Relaxed structures from a DFT study of interstitial O in amorphous InGaZnO4 of low density (5.53 g/cm³)

They can include metastable forms and reference structures, such as a clean host or a free molecule. Learned potentials proposed many of the starting structures, and made any amorphous part.

A periodic cell (Ga24In24O97Zn24), relaxed in r2SCAN:
169
Lattice="13.157 0 0 0 13.157 0 0 0 13.157" pbc="T T T"
O 0.331 1.956 0.023
O 10.481 9.785 0.081
O 7.788 12.241 0.155
Zn 3.603 12.954 0.324
O 8.775 4.945 0.382
In 4.785 8.397 0.356
Zn 0.425 13.102 0.497
O 6.425 1.695 0.636
O 2.578 4.755 0.572
In 7.874 3.127 0.709
Ga 9.351 13.118 0.692
In 2.208 10.172 0.767
O 3.301 1.636 0.857
Zn 4.904 2.805 0.863
O 10.8 6.871 0.857
Zn 9.459 8.32 0.974
Ga 12.004 10.245 1.071
In 6.878 6.196 1.153
In 6.285 11.307 1.229
O 3.11 8.443 1.508
O 4.161 11.454 1.472
O 0.714 6.366 1.57
O 12.335 11.988 1.577
O 5.905 4.378 1.731
In 10.501 4.811 1.675
Ga 0.052 2.474 1.835
O 11.508 2.959 2.075
O 5.82 7.825 2.163
Ga 1.986 5.271 2.293
Zn 12.298 7.203 2.262
O 9.584 0.281 2.416
O 0.886 0.904 2.397
O 11.929 9.099 2.554
O 1.379 10.638 2.594
O 1.341 3.55 2.736
O 8.874 3.579 2.715
O 8.166 6.455 2.703
Zn 2.64 1.882 2.766
O 9.08 9.061 2.764
Zn 10.095 2.056 2.981
O 3.545 5.736 3.193
O 6.727 10.755 3.151
O 4.365 2.712 3.346
Ga 4.91 4.454 3.331
O 11.463 5.697 3.334
In 3.987 7.956 3.348
Zn 3.667 11.83 3.338
In 0.241 12.284 3.418
In 7.39 8.266 3.655
O 5.033 0.057 3.785
Ga 10.571 9.412 3.766
Zn 9.673 12.621 4.121
In 8.118 5.059 4.187
O 1.991 7.949 4.168
Ga 1.808 9.812 4.178
O 3.662 10.034 4.234
Ga 6.418 12.122 4.314
O 2.143 12.429 4.383
O 10.378 11 4.684
O 10.126 1.423 4.848
Ga 12.218 4.936 4.805
O 5.969 5.004 4.753
O 5.589 8.233 4.842
Ga 4.621 1.523 4.904
Zn 1.345 3.348 4.858
O 0.951 5.255 5.008
O 7.906 13.01 4.951
O 2.605 1.959 5.054
O 12.5 13.139 5.131
O 12.559 3.103 5.178
O 0.399 10.39 5.178
O 8.134 6.96 5.319
O 11.005 8.497 5.32
Ga 1.871 6.782 5.576
In 8.227 1.825 5.651
O 6.092 2.23 5.745
Zn 4.904 9.825 5.73
Ga 11.74 1.544 5.756
Zn 5.458 6.613 5.804
Ga 2.271 0.302 5.87
O 8.386 3.886 5.864
O 5.984 11.424 5.97
Zn 12.744 8.903 6.063
O 11.454 5.711 6.262
O 3.534 6.488 6.304
In 9.869 7.072 6.41
O 4.015 0.324 6.464
Zn 10.272 10.399 6.504
Zn 13.074 11.796 6.466
In 6.502 3.993 6.822
O 0.705 7.575 6.754
Zn 7.478 12.357 6.911
O 1.192 13.012 7.252
O 4.33 10.279 7.546
Ga 4.734 12.146 7.52
O 8.385 1.012 7.575
O 11.36 1.39 7.587
O 5.934 5.91 7.61
O 12.012 10.521 7.577
In 12.984 5.926 7.749
O 9.683 8.817 7.699
O 8.904 11.317 7.654
O 8.931 6.049 8.14
O 6.879 8.659 8.066
Zn 9.863 0.039 8.278
In 3.618 6.058 8.335
O 6.214 12.812 8.372
O 1.625 5.478 8.527
Ga 7.298 6.851 8.482
O 6.708 3.084 8.643
Ga 8.344 9.79 8.555
O 0.742 2.518 8.725
O 11.663 4.429 8.735
Ga 12.061 2.636 8.79
O 11.614 7.098 8.776
Zn 11.3 8.937 8.814
Ga 5.146 9.239 8.784
Ga 7.041 1.24 8.982
O 3.493 12.497 9.112
In 1.496 0.629 9.165
Ga 10.442 5.734 9.176
Zn 12.262 11.501 9.28
O 3.884 4.335 9.419
O 3.977 7.89 9.366
Zn 1.899 3.878 9.581
O 10.604 12.391 9.825
O 3.407 11.309 10.015
O 5.971 9.923 10.231
O 0.457 12.37 10.203
O 7.116 6.934 10.299
O 8.218 0.689 10.379
In 5.539 3.573 10.39
O 8.78 9.758 10.366
O 5.763 1.502 10.474
O 11.518 2.263 10.536
O 1.364 9.245 10.519
O 11.763 9.821 10.478
Zn 4.202 0.461 10.612
O 2.602 1.484 10.739
Ga 2.869 8.251 10.832
O 10.046 5.909 10.96
Zn 1.715 11.207 11.022
In 10.125 0.935 11.154
O 1.091 4.048 11.399
In 7.263 8.772 11.416
Ga 13.011 8.903 11.495
Zn 4.871 10.858 11.472
In 10.177 10.87 11.451
In 8.104 5.664 11.632
O 7.098 3.918 11.71
O 2.678 6.625 11.713
O 12.723 7.112 11.707
Zn 12.495 3.172 11.886
In 6.917 0.638 12.069
O 3.541 9.468 12.102
O 4.283 3.659 12.176
O 5.042 12.642 12.157
Ga 11.211 6.262 12.326
In 2.315 2.66 12.438
Ga 3.882 5.425 12.546
O 10.568 12.58 12.562
In 0.906 5.772 12.673
O 5.333 6.496 12.815
O 8.045 7.519 12.917
O 6.193 9.808 12.945
O 1.905 12.041 12.881
O 9.106 1.627 12.96
O 11.99 4.704 12.972
O 0.241 9.653 13.133

A periodic cell (Ga24In24O97Zn24), relaxed in HSE06:
169
Lattice="13.157 0 0 0 13.157 0 0 0 13.157" pbc="T T T"
O 0.346 1.956 0.02
O 10.478 9.789 0.094
O 7.746 12.28 0.17
Zn 3.612 12.961 0.308
O 8.796 4.936 0.367
In 4.781 8.418 0.367
Zn 0.438 13.103 0.495
O 6.441 1.737 0.584
O 2.577 4.767 0.563
In 7.907 3.129 0.676
Ga 9.324 13.127 0.69
O 3.325 1.663 0.813
Zn 4.923 2.855 0.77
In 2.196 10.184 0.783
O 10.789 6.853 0.858
Zn 9.458 8.313 0.979
In 6.845 6.194 1.139
Ga 12 10.25 1.085
In 6.284 11.3 1.242
O 3.125 8.487 1.525
O 4.174 11.489 1.474
O 0.716 6.365 1.562
O 12.36 11.988 1.584
O 5.875 4.391 1.714
In 10.508 4.792 1.674
Ga 0.066 2.474 1.829
O 11.525 2.951 2.077
O 5.817 7.828 2.166
Ga 1.989 5.276 2.284
Zn 12.288 7.191 2.253
O 9.595 0.267 2.409
O 0.92 0.912 2.386
O 11.901 9.094 2.554
O 1.388 10.649 2.613
Zn 2.673 1.918 2.718
O 1.35 3.551 2.724
O 8.882 3.572 2.694
O 8.122 6.406 2.69
O 9.058 9.019 2.786
Zn 10.1 2.044 2.973
O 3.543 5.748 3.184
O 6.738 10.823 3.152
Ga 4.902 4.46 3.32
O 11.465 5.676 3.328
In 3.997 7.968 3.349
O 4.342 2.733 3.389
Zn 3.686 11.846 3.351
In 0.27 12.31 3.414
In 7.396 8.187 3.665
O 5.022 0.09 3.817
Ga 10.55 9.406 3.772
Zn 9.651 12.617 4.119
In 8.11 5.023 4.173
O 2.03 7.966 4.196
Ga 1.839 9.83 4.193
O 3.688 10.043 4.233
Ga 6.414 12.165 4.326
O 2.147 12.43 4.402
O 5.973 4.999 4.734
O 10.346 10.988 4.684
O 10.122 1.43 4.85
Ga 12.225 4.932 4.803
O 5.601 8.21 4.843
Ga 4.606 1.55 4.939
Zn 1.347 3.341 4.855
O 0.953 5.255 4.98
O 7.905 13.031 4.97
O 2.613 1.972 5.117
O 12.502 13.134 5.117
O 12.559 3.102 5.182
O 0.434 10.371 5.205
O 8.179 6.92 5.293
O 11.001 8.501 5.328
Ga 1.874 6.769 5.571
Ga 11.74 1.538 5.746
In 8.233 1.821 5.679
Zn 4.943 9.829 5.72
O 6.091 2.242 5.768
Zn 5.43 6.583 5.801
Ga 2.284 0.303 5.886
O 8.377 3.873 5.853
Zn 12.758 8.882 6.04
O 5.989 11.442 5.971
O 11.467 5.721 6.256
O 3.523 6.462 6.319
In 9.877 7.066 6.408
O 4.019 0.316 6.488
Zn 10.28 10.387 6.509
Zn 13.094 11.787 6.459
O 0.702 7.547 6.746
In 6.514 3.993 6.829
Zn 7.479 12.35 6.931
O 1.195 13.015 7.257
O 4.365 10.269 7.543
Ga 4.742 12.139 7.528
O 8.387 1.005 7.591
O 11.357 1.387 7.576
O 5.959 5.901 7.602
O 12.011 10.533 7.59
O 9.698 8.801 7.711
O 8.903 11.298 7.659
In 12.977 5.92 7.755
O 8.945 6.06 8.14
O 6.891 8.654 8.085
Zn 9.876 0.031 8.271
In 3.587 6.057 8.34
O 6.211 12.821 8.386
O 1.612 5.452 8.509
Ga 7.307 6.845 8.485
O 6.725 3.091 8.644
Ga 8.364 9.773 8.565
O 0.715 2.501 8.74
O 11.645 4.42 8.719
Ga 12.04 2.63 8.792
O 11.636 7.087 8.802
Zn 11.335 8.931 8.805
Ga 5.147 9.221 8.788
Ga 7.043 1.248 8.989
O 3.487 12.462 9.124
In 1.48 0.625 9.162
Ga 10.447 5.734 9.178
Zn 12.246 11.501 9.306
O 3.895 4.338 9.392
O 3.957 7.884 9.359
Zn 1.898 3.859 9.568
O 10.588 12.392 9.84
O 3.393 11.293 9.988
O 0.461 12.37 10.2
O 7.139 6.938 10.3
O 5.945 9.884 10.252
O 8.203 0.713 10.406
In 5.546 3.593 10.37
O 8.758 9.77 10.384
O 5.756 1.531 10.467
O 11.491 2.257 10.537
O 1.353 9.239 10.536
O 11.756 9.812 10.494
Zn 4.202 0.482 10.565
O 2.596 1.498 10.71
Ga 2.862 8.254 10.835
O 10.053 5.901 10.962
Zn 1.714 11.202 11.019
In 10.111 0.925 11.164
O 1.091 4.047 11.399
In 7.251 8.766 11.423
Ga 13.006 8.902 11.516
Zn 4.848 10.854 11.465
In 10.173 10.853 11.458
In 8.12 5.678 11.634
O 7.073 3.971 11.705
O 2.655 6.626 11.701
O 12.718 7.116 11.74
Zn 12.495 3.159 11.882
In 6.881 0.627 12.054
O 4.263 3.694 12.134
O 3.531 9.458 12.112
O 5.019 12.652 12.111
Ga 11.211 6.247 12.332
In 2.315 2.663 12.411
Ga 3.863 5.448 12.534
O 10.52 12.561 12.557
In 0.9 5.764 12.672
O 5.301 6.524 12.824
O 8.025 7.512 12.92
O 1.912 12.033 12.884
O 9.149 1.642 12.974
O 11.997 4.698 12.969
O 6.194 9.811 12.957
O 0.237 9.663 13.146

A periodic cell (Ga24In24O97Zn24, charge -1, net moment 1 μB), relaxed in HSE06:
169
Lattice="13.157 0 0 0 13.157 0 0 0 13.157" pbc="T T T"
O 10.508 9.826 0.237
Zn 3.678 12.874 0.337
Zn 0.461 13.051 0.35
O 8.813 4.907 0.369
In 4.921 8.502 0.371
Ga 9.493 0.004 0.605
O 3.418 1.626 0.606
Zn 4.998 2.88 0.576
O 2.568 4.812 0.641
O 6.481 1.692 0.661
In 2.223 10.173 0.75
In 7.938 3.111 0.767
O 10.786 6.851 0.889
Zn 9.442 8.317 1.012
In 6.389 11.478 1
Ga 12.087 10.187 1.134
In 6.889 6.263 1.185
O 3.2 8.513 1.463
O 12.518 11.926 1.515
O 5.91 4.383 1.618
O 0.685 6.395 1.579
O 4.305 11.494 1.551
Ga 0.068 2.426 1.725
In 10.54 4.741 1.662
O 11.517 2.861 1.913
O 1.025 0.892 2.234
O 5.928 7.961 2.178
O 9.749 0.228 2.337
Zn 12.259 7.166 2.321
Zn 2.688 1.967 2.38
Ga 1.914 5.32 2.401
O 1.346 3.499 2.628
O 11.966 9.079 2.615
O 8.926 3.507 2.68
O 1.591 10.741 2.653
O 8.024 6.276 2.836
O 9.057 8.879 2.844
O 7.287 11.766 2.801
Zn 10.175 1.958 3.018
O 3.587 5.826 3.102
Ga 4.925 4.558 3.181
O 4.122 2.916 3.287
O 11.491 5.581 3.335
In 4.032 7.989 3.296
In 0.386 12.355 3.34
Zn 3.744 11.881 3.411
Zn 9.159 12.192 3.713
O 4.904 0.33 3.79
Ga 10.556 9.317 3.81
In 7.447 8.051 3.925
Ga 6.55 12.787 4.088
O 2.091 8.047 4.19
In 8.151 4.837 4.269
Ga 1.942 9.888 4.265
O 3.801 10.092 4.259
O 1.114 5.366 4.54
O 2.235 12.601 4.486
O 10.226 10.931 4.619
Zn 1.636 3.399 4.729
O 5.96 4.791 4.695
Ga 4.507 1.864 4.767
O 10.554 2.023 4.842
Ga 12.383 4.881 4.767
O 5.439 7.922 4.848
O 12.329 13.128 4.795
O 8.057 0.236 4.977
O 12.969 3.169 5.234
O 11.152 8.396 5.285
O 0.588 10.454 5.307
O 8.313 6.705 5.405
O 7.273 9.72 5.365
O 2.784 2.071 5.466
Ga 1.848 6.81 5.5
O 5.95 11.666 5.511
Zn 5.182 9.8 5.62
Ga 12.143 1.589 5.749
Zn 5.279 6.316 5.796
Ga 2.189 0.4 6.015
O 5.723 1.994 6.035
O 8.291 3.679 5.96
In 9.145 1.826 6.223
Zn 12.747 9.062 6.192
O 11.65 5.618 6.268
O 3.388 6.235 6.322
Zn 12.886 11.954 6.258
In 10.063 7.002 6.432
Zn 10.201 10.551 6.5
O 0.698 7.578 6.695
Zn 7.187 12.614 6.737
In 6.412 3.71 6.817
O 0.554 0.511 6.891
Ga 7.828 9.488 7.087
O 11.185 1.845 7.385
O 11.92 10.7 7.392
O 8.436 11.208 7.443
O 9.495 8.825 7.454
O 4.589 10.255 7.523
O 5.87 5.634 7.595
O 3.038 13.084 7.601
O 8.305 0.819 7.764
O 6.647 8.28 7.849
In 12.945 6.125 7.883
O 8.926 5.923 8.132
Ga 4.359 11.966 8.229
In 3.554 5.99 8.349
O 5.95 12.872 8.314
Ga 7.248 6.588 8.431
O 11.324 7.258 8.617
Ga 11.979 2.777 8.736
O 6.71 3.021 8.733
O 1.543 5.673 8.734
O 0.652 2.603 8.81
Ga 5.195 9.045 8.753
In 1.458 0.712 8.916
O 11.731 4.597 8.912
Zn 8.948 12.372 8.862
Ga 6.882 1.197 9.023
Ga 10.381 5.768 9.228
Zn 12.221 11.36 9.207
Zn 10.413 8.855 9.259
O 3.807 4.239 9.359
O 3.942 7.822 9.351
Zn 1.802 3.964 9.581
O 0.621 12.239 9.803
O 10.546 12.239 9.866
O 3.742 11.721 9.999
O 6.048 9.792 10.146
O 7.141 6.859 10.248
O 8.171 0.464 10.318
In 5.476 3.56 10.373
O 11.42 2.317 10.473
O 1.472 9.289 10.52
O 9.094 9.568 10.523
O 11.801 9.803 10.481
O 2.594 1.358 10.621
O 5.712 1.462 10.587
Zn 4.184 0.331 10.748
Zn 1.937 11.268 10.797
Ga 2.921 8.226 10.872
In 10.146 0.876 11.03
O 10.015 6.023 11.001
In 7.409 8.743 11.312
O 1.077 4.057 11.429
Zn 4.997 10.802 11.385
Ga 13.089 8.922 11.451
In 10.28 10.861 11.613
O 7.025 3.921 11.705
In 8.08 5.633 11.66
O 2.656 6.631 11.744
O 12.74 7.132 11.703
Zn 12.462 3.178 11.833
In 7.02 0.661 12.09
O 4.205 3.749 12.106
O 3.654 9.459 12.072
In 2.308 2.602 12.26
O 5.256 12.527 12.314
Ga 11.222 6.3 12.351
O 10.789 12.686 12.524
Ga 3.85 5.497 12.652
In 0.903 5.771 12.717
O 9.073 1.621 12.816
O 2.006 11.991 12.772
O 11.991 4.719 12.939
O 5.316 6.544 12.882
O 8.035 7.483 12.915
O 6.345 9.835 12.87
O 0.358 1.905 13.062
O 0.292 9.596 13.146
O 8.043 12.208 13.081

A periodic cell (Ga24In24O97Zn24, charge -2), relaxed in r2SCAN:
169
Lattice="13.157 0 0 0 13.157 0 0 0 13.157" pbc="T T T"
O 10.541 9.797 0.215
Zn 3.676 12.897 0.314
Zn 0.454 13.041 0.326
O 8.801 4.897 0.392
In 4.944 8.487 0.372
O 3.433 1.64 0.615
Zn 5.012 2.886 0.571
Ga 9.52 13.136 0.619
O 6.468 1.665 0.682
O 2.576 4.82 0.662
In 7.941 3.079 0.798
In 2.278 10.198 0.76
O 10.789 6.846 0.912
Zn 9.448 8.318 1.003
In 6.365 11.482 1.025
Ga 12.117 10.182 1.124
In 6.924 6.244 1.21
O 3.211 8.489 1.458
O 4.234 11.469 1.519
O 12.494 11.943 1.496
O 0.68 6.418 1.592
Ga 0.06 2.41 1.718
O 5.907 4.358 1.656
In 10.541 4.718 1.679
O 11.492 2.803 1.904
O 1.039 0.883 2.23
O 5.964 7.948 2.18
Zn 12.254 7.174 2.345
O 9.716 0.164 2.369
Zn 2.696 1.965 2.382
Ga 1.907 5.341 2.432
O 1.311 3.507 2.605
O 11.984 9.087 2.615
O 1.543 10.72 2.646
O 8.934 3.465 2.7
O 8.1 6.271 2.846
O 9.066 8.909 2.809
O 7.145 11.753 2.891
Zn 10.174 1.887 3.037
O 3.59 5.886 3.095
Ga 4.908 4.602 3.21
O 11.505 5.569 3.342
In 4.057 8.041 3.319
In 0.364 12.348 3.336
O 3.957 3.049 3.393
Zn 3.775 11.944 3.408
O 4.848 0.487 3.543
Zn 9.008 12.108 3.713
Ga 10.556 9.334 3.796
In 7.477 8.052 3.949
O 2.1 8.095 4.21
O 3.842 10.136 4.213
Ga 6.397 12.833 4.181
In 8.173 4.819 4.289
Ga 1.976 9.947 4.284
O 1.141 5.373 4.504
O 2.229 12.562 4.491
O 10.233 10.954 4.605
Ga 4.454 1.858 4.746
Zn 1.681 3.378 4.685
O 5.967 4.826 4.713
Ga 12.41 4.863 4.765
O 12.304 13.15 4.79
O 10.562 2.097 4.851
O 5.454 7.977 4.869
O 8.024 0.227 4.95
O 13.017 3.165 5.248
O 11.168 8.362 5.238
O 7.384 9.687 5.314
O 0.575 10.473 5.311
O 8.318 6.664 5.442
O 2.757 2.035 5.511
Ga 1.869 6.823 5.486
Zn 5.351 10.036 5.526
O 5.615 11.993 5.62
Ga 12.141 1.607 5.763
Zn 5.308 6.382 5.813
Ga 2.179 0.354 6.029
O 5.721 1.978 5.973
O 8.28 3.65 5.98
Zn 12.741 9.052 6.146
In 9.088 1.757 6.166
O 11.677 5.592 6.274
O 3.399 6.208 6.302
Zn 12.837 11.96 6.254
In 10.088 6.988 6.436
Zn 10.161 10.582 6.486
O 0.703 7.582 6.682
In 6.374 3.703 6.791
Zn 7.07 12.562 6.75
O 0.532 0.49 6.903
Ga 7.844 9.44 7.036
O 11.182 1.828 7.4
O 9.53 8.823 7.445
O 11.889 10.692 7.38
O 8.397 11.19 7.428
O 4.619 10.241 7.494
O 5.856 5.634 7.604
O 3.02 13.066 7.622
O 8.261 0.774 7.745
In 12.975 6.12 7.886
O 6.676 8.251 7.851
O 8.943 5.899 8.15
Ga 4.37 11.947 8.179
In 3.587 5.983 8.342
Ga 7.262 6.564 8.436
O 5.944 12.841 8.444
O 11.343 7.257 8.612
Ga 11.985 2.776 8.732
O 6.699 3.015 8.719
Ga 5.218 9.043 8.725
O 0.664 2.617 8.805
O 1.568 5.701 8.779
Zn 8.929 12.352 8.839
In 1.45 0.705 8.927
O 11.761 4.6 8.941
Ga 6.883 1.192 9.036
Ga 10.402 5.771 9.246
Zn 10.431 8.863 9.235
Zn 12.216 11.358 9.184
O 3.8 4.208 9.347
O 3.97 7.817 9.351
Zn 1.81 3.968 9.587
O 0.591 12.239 9.836
O 10.534 12.229 9.842
O 3.731 11.699 9.985
O 6.057 9.783 10.14
O 8.18 0.46 10.321
O 7.126 6.827 10.255
In 5.481 3.562 10.376
O 11.432 2.322 10.476
O 1.483 9.285 10.497
O 9.102 9.55 10.5
O 11.813 9.799 10.461
O 2.61 1.349 10.62
O 5.711 1.469 10.616
Zn 4.203 0.306 10.701
Zn 1.941 11.266 10.794
Ga 2.939 8.228 10.863
In 10.156 0.868 11.024
O 10.025 6.023 11.018
In 7.414 8.731 11.31
O 1.073 4.066 11.429
Ga 13.104 8.929 11.445
Zn 5.003 10.801 11.366
In 10.28 10.852 11.601
O 7.044 3.875 11.72
In 8.08 5.612 11.669
O 2.676 6.635 11.749
O 12.746 7.133 11.7
Zn 12.461 3.187 11.834
In 7.031 0.644 12.102
O 4.211 3.755 12.113
O 3.67 9.46 12.069
In 2.31 2.602 12.259
O 5.266 12.511 12.321
Ga 11.23 6.308 12.371
O 10.816 12.678 12.522
Ga 3.863 5.503 12.675
In 0.915 5.782 12.732
O 2.005 12.014 12.748
O 9.087 1.603 12.834
O 5.357 6.519 12.878
O 8.061 7.478 12.915
O 6.361 9.84 12.872
O 0.351 1.894 13.046
O 11.991 4.712 12.959
O 0.327 9.606 13.135
O 8.06 12.179 13.107

A periodic cell (Ga24In24O97Zn24, charge -2), relaxed in HSE06:
169
Lattice="13.157 0 0 0 13.157 0 0 0 13.157" pbc="T T T"
O 10.533 9.811 0.229
Zn 3.683 12.899 0.311
Zn 0.474 13.05 0.335
O 8.846 4.874 0.37
In 4.92 8.505 0.371
O 3.435 1.651 0.597
Zn 5.017 2.912 0.55
O 2.58 4.832 0.648
Ga 9.487 13.14 0.618
O 6.48 1.708 0.656
In 7.96 3.09 0.785
In 2.25 10.207 0.777
O 10.793 6.835 0.895
Zn 9.457 8.307 1.011
In 6.356 11.471 1.043
Ga 12.109 10.192 1.133
In 6.878 6.271 1.202
O 3.206 8.527 1.469
O 4.249 11.492 1.529
O 12.515 11.944 1.5
O 5.891 4.39 1.64
O 0.688 6.411 1.577
Ga 0.071 2.422 1.711
In 10.553 4.718 1.672
O 11.509 2.819 1.904
O 1.047 0.899 2.226
O 5.939 7.966 2.168
Zn 12.26 7.172 2.322
O 9.708 0.176 2.358
Zn 2.707 1.992 2.362
Ga 1.919 5.342 2.408
O 1.321 3.517 2.602
O 11.968 9.085 2.612
O 8.938 3.481 2.69
O 1.538 10.723 2.665
O 8.037 6.26 2.834
O 9.068 8.872 2.826
O 7.138 11.755 2.897
Zn 10.178 1.902 3.023
O 3.584 5.888 3.092
Ga 4.908 4.611 3.202
O 11.511 5.569 3.329
In 4.054 8.046 3.316
In 0.388 12.37 3.329
O 3.985 3.047 3.376
Zn 3.786 11.946 3.424
O 4.86 0.489 3.577
Zn 9.01 12.132 3.715
Ga 10.551 9.332 3.802
In 7.474 8.034 3.953
O 2.117 8.096 4.226
O 3.847 10.132 4.215
Ga 6.397 12.822 4.197
In 8.156 4.814 4.271
Ga 1.987 9.947 4.296
O 1.134 5.375 4.526
O 2.232 12.567 4.494
O 10.215 10.949 4.599
Ga 4.459 1.88 4.747
Zn 1.653 3.386 4.694
O 5.966 4.825 4.701
O 10.541 2.027 4.85
Ga 12.408 4.88 4.763
O 5.457 7.954 4.848
O 12.344 13.145 4.79
O 8.01 0.227 4.966
O 12.982 3.166 5.226
O 11.16 8.396 5.267
O 7.379 9.646 5.333
O 8.356 6.645 5.405
O 0.622 10.457 5.359
O 2.75 2.04 5.486
Ga 1.869 6.823 5.494
Zn 5.353 10.02 5.53
O 5.629 11.975 5.633
Ga 12.129 1.599 5.753
Zn 5.296 6.368 5.809
O 8.27 3.634 5.95
Ga 2.187 0.364 6.026
O 5.689 2.016 6
In 9.072 1.751 6.164
Zn 12.755 9.056 6.174
O 11.673 5.612 6.265
O 3.397 6.219 6.319
Zn 12.873 11.955 6.255
In 10.087 6.994 6.429
Zn 10.173 10.562 6.481
O 0.7 7.567 6.69
In 6.393 3.711 6.803
Zn 7.079 12.55 6.764
O 0.552 0.487 6.908
Ga 7.85 9.434 7.051
O 11.188 1.822 7.391
O 11.891 10.708 7.382
O 8.406 11.178 7.438
O 9.528 8.808 7.46
O 4.627 10.236 7.508
O 5.875 5.632 7.6
O 3.033 13.072 7.616
O 8.269 0.779 7.751
In 12.961 6.115 7.883
O 6.681 8.252 7.87
O 8.941 5.903 8.145
Ga 4.377 11.946 8.169
In 3.565 5.987 8.345
Ga 7.264 6.565 8.448
O 5.945 12.849 8.449
O 11.346 7.239 8.632
Ga 11.981 2.756 8.734
O 6.706 3.017 8.722
O 1.554 5.672 8.745
Ga 5.217 9.037 8.735
O 0.655 2.589 8.825
Zn 8.931 12.358 8.842
In 1.459 0.693 8.919
O 11.746 4.58 8.913
Ga 6.889 1.198 9.039
Ga 10.398 5.751 9.234
Zn 12.212 11.36 9.193
O 3.812 4.228 9.344
O 3.957 7.814 9.346
Zn 10.425 8.844 9.253
Zn 1.81 3.956 9.572
O 0.602 12.236 9.824
O 10.527 12.222 9.858
O 3.738 11.697 9.972
O 6.049 9.759 10.159
O 8.177 0.466 10.332
O 7.153 6.833 10.264
In 5.486 3.57 10.367
O 11.42 2.304 10.477
O 1.478 9.281 10.507
O 9.106 9.53 10.54
O 11.814 9.793 10.473
O 2.615 1.34 10.611
O 5.72 1.485 10.613
Zn 4.218 0.309 10.678
Zn 1.949 11.263 10.784
Ga 2.935 8.229 10.862
In 10.144 0.86 11.032
O 10.035 5.998 11.01
In 7.407 8.726 11.325
O 1.09 4.054 11.426
Zn 4.999 10.802 11.369
Ga 13.105 8.925 11.456
In 10.292 10.838 11.603
O 7.024 3.925 11.711
In 8.1 5.621 11.679
O 2.661 6.635 11.736
O 12.75 7.133 11.715
Zn 12.474 3.174 11.822
In 7.014 0.648 12.103
O 4.203 3.767 12.092
O 3.663 9.457 12.065
In 2.322 2.591 12.237
O 5.254 12.523 12.303
Ga 11.238 6.289 12.36
O 10.768 12.662 12.523
Ga 3.853 5.51 12.651
In 0.915 5.77 12.722
O 9.083 1.604 12.83
O 2.01 12.003 12.761
O 12.014 4.708 12.944
O 5.324 6.548 12.877
O 8.045 7.465 12.924
O 6.352 9.839 12.886
O 0.366 1.898 13.048
O 0.316 9.613 13.143
O 8.011 12.207 13.132
